Relaxed structures: P4/nmm TmOI(001) on Fd-3m Ge(100)

1 cell of TmOI(001) on 1 of Ge(100), with [010] along [011]; the film is strained by +3.8% and +3.8% in the plane and −6.8% along its normal. The learned potential PET-MAD placed the film on the substrate, for up to three pairs of terminations. DFT then relaxed up to 6 Å on each side of the interface, with the rest of the substrate held and the rest of the film rigid, and the same atoms of each slab alone.

The interface (16 Ge, 2 H, 4 I, 4 O and 4 Tm atoms), relaxed in r2SCAN+rVV10:
30
Lattice="4.0008 0 0 0 4.0008 0 0 0 53.76" pbc="T T F"
H 1.194 2.016 7.125
H 2.812 2.007 7.13
Ge 0.005 2.009 8.069
Ge 0.003 0.008 9.447
Ge 2.004 0.005 10.856
Ge 2.001 2.005 12.277
Ge 0 2 13.693
Ge 0 0 15.108
Ge 2 0 16.522
Ge 2 2 17.937
Ge 0 2 19.351
Ge 0 0 20.766
Ge 2 0 22.18
Ge 2 2 23.595
Ge 0.005 1.999 25.03
Ge 3.979 3.999 26.47
Ge 1.977 3.997 27.92
Ge 2.557 1.997 29.242
I 0.868 3.996 32.062
Tm 2.858 1.998 33.927
O 0.859 1.997 34.917
O 2.861 3.998 34.916
Tm 0.859 3.998 35.904
I 2.86 1.997 37.768
I 0.861 3.997 40.667
Tm 2.861 1.997 42.495
O 0.859 1.997 43.552
O 2.859 3.998 43.552
Tm 0.857 3.998 44.604
I 2.853 1.998 46.497

The strained slab of P4/nmm TmOI(001) alone (4 I, 4 O and 4 Tm atoms), relaxed in r2SCAN+rVV10:
12
Lattice="4.0008 0 0 0 4.0008 0 0 0 28" pbc="T T F"
I 0.858 3.996 6.851
Tm 2.857 1.997 8.725
O 0.857 1.997 9.712
O 2.858 3.998 9.712
Tm 0.857 3.998 10.7
I 2.857 1.997 12.571
I 0.858 3.997 15.47
Tm 2.858 1.997 17.298
O 0.856 1.997 18.355
O 2.857 3.998 18.355
Tm 0.854 3.998 19.407
I 2.85 1.998 21.3
